Relaxed structures from a DFT study of the step SiH2(g) → SiH2* (at the two atoms of one dimer (bare Ge and bare Ge)) on clean Si(001)-2×1

They can include metastable forms, forms that only their symmetry keeps from distorting, and reference structures, such as a clean host or a free molecule. Many lattices were held, and may come from another functional. Learned potentials proposed many of the starting structures, and made any amorphous part.

A slab (2 Ge, 34 H and 111 Si atoms), relaxed in r2SCAN+rVV10 with the first 64 atoms held:
147
Lattice="15.3748 0 0 0 15.3748 0 0 0 22" pbc="T T F"
H 1.922 0.789 4.75
H 5.766 0.789 4.75
H 9.609 0.789 4.75
H 13.453 0.789 4.75
H 1.922 3.055 4.75
H 5.766 3.055 4.75
H 9.609 3.055 4.75
H 13.453 3.055 4.75
H 1.922 4.633 4.75
H 5.766 4.633 4.75
H 9.609 4.633 4.75
H 13.453 4.633 4.75
H 1.922 6.899 4.75
H 5.766 6.899 4.75
H 9.609 6.899 4.75
H 13.453 6.899 4.75
H 1.922 8.476 4.75
H 5.766 8.476 4.75
H 9.609 8.476 4.75
H 13.453 8.476 4.75
H 1.922 10.742 4.75
H 5.766 10.742 4.75
H 9.609 10.742 4.75
H 13.453 10.742 4.75
H 1.922 12.32 4.75
H 5.766 12.32 4.75
H 9.609 12.32 4.75
H 13.453 12.32 4.75
H 1.922 14.586 4.75
H 5.766 14.586 4.75
H 9.609 14.586 4.75
H 13.453 14.586 4.75
Si 1.922 1.922 5.718
Si 5.766 1.922 5.718
Si 9.609 1.922 5.718
Si 13.453 1.922 5.718
Si 1.922 5.766 5.718
Si 5.766 5.766 5.718
Si 9.609 5.766 5.718
Si 13.453 5.766 5.718
Si 1.922 9.609 5.718
Si 5.766 9.609 5.718
Si 9.609 9.609 5.718
Si 13.453 9.609 5.718
Si 1.922 13.453 5.718
Si 5.766 13.453 5.718
Si 9.609 13.453 5.718
Si 13.453 13.453 5.718
Si 0 1.922 7.077
Si 3.844 1.922 7.077
Si 7.687 1.922 7.077
Si 11.531 1.922 7.077
Si 0 5.766 7.077
Si 3.844 5.766 7.077
Si 7.687 5.766 7.077
Si 11.531 5.766 7.077
Si 0 9.609 7.077
Si 3.844 9.609 7.077
Si 7.687 9.609 7.077
Si 11.531 9.609 7.077
Si 0 13.453 7.077
Si 3.844 13.453 7.077
Si 7.687 13.453 7.077
Si 11.531 13.453 7.077
Si 3.905 0 8.429
Si 7.672 0 8.434
Si 11.593 0 8.432
Si 15.356 0 8.436
Si 3.861 3.843 8.433
Si 7.628 3.843 8.431
Si 11.55 3.84 8.429
Si 15.315 3.842 8.427
Si 3.91 7.687 8.435
Si 7.666 7.687 8.435
Si 11.582 7.687 8.436
Si 15.355 7.687 8.438
Si 3.861 11.532 8.433
Si 7.628 11.532 8.431
Si 11.55 11.534 8.429
Si 15.315 11.533 8.427
Si 1.952 0 9.687
Si 9.641 0 9.691
Si 1.892 3.844 9.687
Si 9.587 3.845 9.686
Si 1.953 7.688 9.69
Si 9.628 7.687 9.7
Si 1.892 11.53 9.687
Si 9.586 11.53 9.685
Si 5.791 0 9.885
Si 13.477 0 9.893
Si 5.739 3.843 9.886
Si 13.428 3.836 9.878
Si 5.795 7.688 9.901
Si 13.47 7.688 9.891
Si 5.738 11.531 9.886
Si 13.428 11.54 9.878
Si 1.918 1.922 11.012
Si 9.603 1.924 11.014
Si 1.923 5.764 11.015
Si 9.579 5.761 11.012
Si 1.923 9.61 11.016
Si 9.579 9.614 11.012
Si 1.918 13.452 11.011
Si 9.603 13.451 11.013
Si 5.76 1.92 11.29
Si 13.448 1.923 11.3
Si 5.775 5.754 11.304
Si 13.461 5.753 11.285
Si 5.775 9.62 11.303
Si 13.461 9.622 11.285
Si 5.76 13.455 11.29
Si 13.448 13.452 11.301
Si 3.734 1.817 12.545
Si 0.103 2.029 12.548
Si 7.783 2.019 12.545
Si 7.814 5.644 12.541
Si 0.106 5.654 12.548
Si 11.417 5.763 12.508
Si 3.742 5.871 12.547
Si 3.742 9.506 12.547
Si 11.417 9.614 12.508
Si 0.106 9.719 12.549
Si 7.814 9.73 12.542
Si 0.104 13.346 12.547
Si 7.783 13.354 12.545
Si 3.734 13.56 12.545
Si 11.417 1.803 12.555
Si 11.417 13.573 12.555
Si 0.988 0 13.279
Si 8.673 -0.001 13.278
Si 2.853 3.846 13.282
Si 10.477 3.79 13.301
Si 0.984 7.687 13.279
Si 2.853 11.531 13.282
Si 10.476 11.587 13.301
Ge 8.205 7.687 13.709
Ge 10.953 7.688 13.814
Si 3.212 0.001 14.001
Si 10.896 0.001 14.014
Si 0.628 3.841 14.007
Si 8.261 3.828 14.011
Si 3.211 7.688 13.998
Si 0.628 11.533 14.006
Si 8.26 11.546 14.012
Si 9.484 7.687 15.659
H 9.545 6.452 16.474
H 9.543 8.923 16.474

A slab (2 Ge, 34 H and 111 Si atoms), relaxed in rev-vdW-DF2 with the first 64 atoms held:
147
Lattice="15.3748 0 0 0 15.3748 0 0 0 22" pbc="T T F"
H 1.922 0.789 4.75
H 5.766 0.789 4.75
H 9.609 0.789 4.75
H 13.453 0.789 4.75
H 1.922 3.055 4.75
H 5.766 3.055 4.75
H 9.609 3.055 4.75
H 13.453 3.055 4.75
H 1.922 4.633 4.75
H 5.766 4.633 4.75
H 9.609 4.633 4.75
H 13.453 4.633 4.75
H 1.922 6.899 4.75
H 5.766 6.899 4.75
H 9.609 6.899 4.75
H 13.453 6.899 4.75
H 1.922 8.476 4.75
H 5.766 8.476 4.75
H 9.609 8.476 4.75
H 13.453 8.476 4.75
H 1.922 10.742 4.75
H 5.766 10.742 4.75
H 9.609 10.742 4.75
H 13.453 10.742 4.75
H 1.922 12.32 4.75
H 5.766 12.32 4.75
H 9.609 12.32 4.75
H 13.453 12.32 4.75
H 1.922 14.586 4.75
H 5.766 14.586 4.75
H 9.609 14.586 4.75
H 13.453 14.586 4.75
Si 1.922 1.922 5.718
Si 5.766 1.922 5.718
Si 9.609 1.922 5.718
Si 13.453 1.922 5.718
Si 1.922 5.766 5.718
Si 5.766 5.766 5.718
Si 9.609 5.766 5.718
Si 13.453 5.766 5.718
Si 1.922 9.609 5.718
Si 5.766 9.609 5.718
Si 9.609 9.609 5.718
Si 13.453 9.609 5.718
Si 1.922 13.453 5.718
Si 5.766 13.453 5.718
Si 9.609 13.453 5.718
Si 13.453 13.453 5.718
Si 0 1.922 7.077
Si 3.844 1.922 7.077
Si 7.687 1.922 7.077
Si 11.531 1.922 7.077
Si 0 5.766 7.077
Si 3.844 5.766 7.077
Si 7.687 5.766 7.077
Si 11.531 5.766 7.077
Si 0 9.609 7.077
Si 3.844 9.609 7.077
Si 7.687 9.609 7.077
Si 11.531 9.609 7.077
Si 0 13.453 7.077
Si 3.844 13.453 7.077
Si 7.687 13.453 7.077
Si 11.531 13.453 7.077
Si 3.906 0 8.442
Si 7.675 0 8.449
Si 11.592 0 8.446
Si 15.356 0 8.448
Si 3.861 3.843 8.443
Si 7.631 3.845 8.445
Si 11.549 3.842 8.44
Si 15.317 3.841 8.439
Si 3.908 7.687 8.447
Si 7.662 7.687 8.443
Si 11.585 7.687 8.449
Si 15.353 7.687 8.449
Si 3.861 11.532 8.443
Si 7.631 11.53 8.445
Si 11.549 11.533 8.44
Si 15.317 11.534 8.439
Si 1.951 0.001 9.713
Si 9.641 0 9.725
Si 1.894 3.843 9.711
Si 9.59 3.857 9.716
Si 1.95 7.688 9.713
Si 9.623 7.687 9.716
Si 1.894 11.531 9.711
Si 9.59 11.516 9.716
Si 5.793 0 9.905
Si 13.477 0 9.913
Si 5.737 3.839 9.901
Si 13.429 3.835 9.894
Si 5.795 7.688 9.918
Si 13.472 7.688 9.913
Si 5.737 11.536 9.901
Si 13.429 11.54 9.893
Si 1.918 1.922 11.049
Si 1.922 5.765 11.047
Si 1.922 9.61 11.048
Si 1.919 13.453 11.047
Si 9.601 1.932 11.053
Si 9.588 5.779 11.058
Si 9.587 9.595 11.058
Si 9.602 13.442 11.052
Si 5.761 1.919 11.318
Si 13.446 1.925 11.326
Si 13.456 5.747 11.309
Si 5.774 5.75 11.322
Si 5.774 9.624 11.321
Si 13.456 9.628 11.308
Si 5.761 13.456 11.319
Si 13.447 13.45 11.326
Si 3.74 1.808 12.59
Si 11.422 1.809 12.601
Si 0.097 2.038 12.592
Si 7.777 2.034 12.593
Si 0.099 5.644 12.587
Si 7.807 5.625 12.59
Si 11.427 5.8 12.568
Si 3.747 5.878 12.585
Si 3.748 9.499 12.584
Si 11.427 9.577 12.568
Si 0.099 9.729 12.587
Si 7.806 9.75 12.59
Si 0.098 13.335 12.59
Si 7.778 13.34 12.593
Si 3.739 13.57 12.589
Si 11.422 13.568 12.601
Si 0.988 -0.001 13.325
Si 8.67 0 13.319
Si 2.85 3.845 13.326
Si 0.984 7.686 13.321
Si 2.851 11.532 13.325
Si 10.481 3.81 13.35
Si 10.48 11.567 13.351
Ge 8.022 7.687 13.801
Si 3.228 0.001 14.089
Si 10.907 0.001 14.087
Si 0.609 3.843 14.093
Si 8.244 3.828 14.116
Si 3.232 7.689 14.079
Ge 11.376 7.689 14.074
Si 0.61 11.531 14.092
Si 8.243 11.546 14.116
Si 9.503 7.688 15.598
H 9.525 6.446 16.429
H 9.523 8.927 16.431

A slab (2 Ge, 34 H and 111 Si atoms), relaxed in PBEsol with the first 64 atoms held:
147
Lattice="15.3748 0 0 0 15.3748 0 0 0 22" pbc="T T F"
H 1.922 0.789 4.75
H 5.766 0.789 4.75
H 9.609 0.789 4.75
H 13.453 0.789 4.75
H 1.922 3.055 4.75
H 5.766 3.055 4.75
H 9.609 3.055 4.75
H 13.453 3.055 4.75
H 1.922 4.633 4.75
H 5.766 4.633 4.75
H 9.609 4.633 4.75
H 13.453 4.633 4.75
H 1.922 6.899 4.75
H 5.766 6.899 4.75
H 9.609 6.899 4.75
H 13.453 6.899 4.75
H 1.922 8.476 4.75
H 5.766 8.476 4.75
H 9.609 8.476 4.75
H 13.453 8.476 4.75
H 1.922 10.742 4.75
H 5.766 10.742 4.75
H 9.609 10.742 4.75
H 13.453 10.742 4.75
H 1.922 12.32 4.75
H 5.766 12.32 4.75
H 9.609 12.32 4.75
H 13.453 12.32 4.75
H 1.922 14.586 4.75
H 5.766 14.586 4.75
H 9.609 14.586 4.75
H 13.453 14.586 4.75
Si 1.922 1.922 5.718
Si 5.766 1.922 5.718
Si 9.609 1.922 5.718
Si 13.453 1.922 5.718
Si 1.922 5.766 5.718
Si 5.766 5.766 5.718
Si 9.609 5.766 5.718
Si 13.453 5.766 5.718
Si 1.922 9.609 5.718
Si 5.766 9.609 5.718
Si 9.609 9.609 5.718
Si 13.453 9.609 5.718
Si 1.922 13.453 5.718
Si 5.766 13.453 5.718
Si 9.609 13.453 5.718
Si 13.453 13.453 5.718
Si 0 1.922 7.077
Si 3.844 1.922 7.077
Si 7.687 1.922 7.077
Si 11.531 1.922 7.077
Si 0 5.766 7.077
Si 3.844 5.766 7.077
Si 7.687 5.766 7.077
Si 11.531 5.766 7.077
Si 0 9.609 7.077
Si 3.844 9.609 7.077
Si 7.687 9.609 7.077
Si 11.531 9.609 7.077
Si 0 13.453 7.077
Si 3.844 13.453 7.077
Si 7.687 13.453 7.077
Si 11.531 13.453 7.077
Si 3.911 0 8.429
Si 7.672 0 8.433
Si 11.599 0 8.432
Si 15.357 0 8.435
Si 3.862 3.843 8.432
Si 7.624 3.843 8.432
Si 11.55 3.84 8.427
Si 15.311 3.842 8.427
Si 3.917 7.687 8.436
Si 7.666 7.687 8.435
Si 11.585 7.687 8.438
Si 15.355 7.687 8.438
Si 3.862 11.532 8.432
Si 7.623 11.532 8.431
Si 11.55 11.534 8.427
Si 15.311 11.533 8.427
Si 1.954 0.001 9.686
Si 9.642 0 9.691
Si 1.891 3.844 9.686
Si 9.586 3.843 9.685
Si 1.955 7.688 9.689
Si 9.627 7.687 9.702
Si 1.891 11.531 9.686
Si 9.586 11.531 9.684
Si 5.795 0 9.885
Si 13.482 0 9.892
Si 5.736 3.844 9.886
Si 13.425 3.835 9.877
Si 5.8 7.688 9.904
Si 13.473 7.688 9.891
Si 5.736 11.531 9.886
Si 13.424 11.541 9.877
Si 1.918 1.923 11.015
Si 9.602 1.923 11.016
Si 1.923 5.765 11.017
Si 9.58 5.759 11.016
Si 1.923 9.61 11.017
Si 9.58 9.616 11.016
Si 1.918 13.452 11.013
Si 9.602 13.451 11.015
Si 5.76 1.92 11.286
Si 13.447 1.923 11.295
Si 5.776 5.754 11.302
Si 13.467 5.752 11.279
Si 5.776 9.621 11.302
Si 13.466 9.624 11.279
Si 5.76 13.455 11.286
Si 13.447 13.453 11.296
Si 3.737 1.802 12.543
Si 0.1 2.045 12.545
Si 7.779 2.033 12.544
Si 0.106 5.636 12.547
Si 7.813 5.622 12.542
Si 11.426 5.759 12.502
Si 3.745 5.887 12.544
Si 3.745 9.489 12.544
Si 11.425 9.619 12.502
Si 0.105 9.735 12.547
Si 7.813 9.752 12.542
Si 0.101 13.328 12.544
Si 7.78 13.339 12.544
Si 3.737 13.576 12.542
Si 11.42 1.781 12.553
Si 11.419 13.596 12.553
Si 1.002 -0.001 13.23
Si 8.693 -0.001 13.23
Si 2.836 3.846 13.233
Si 1 7.686 13.232
Si 2.838 11.531 13.233
Si 10.455 3.778 13.253
Si 10.453 11.6 13.254
Ge 8.23 7.687 13.673
Ge 10.925 7.689 13.792
Si 3.21 0.001 14.023
Si 10.898 0.001 14.045
Si 0.627 3.839 14.032
Si 8.257 3.824 14.04
Si 3.211 7.688 14.022
Si 0.629 11.533 14.031
Si 8.255 11.549 14.042
Si 9.477 7.68 15.66
H 9.541 6.423 16.472
H 9.538 8.917 16.501
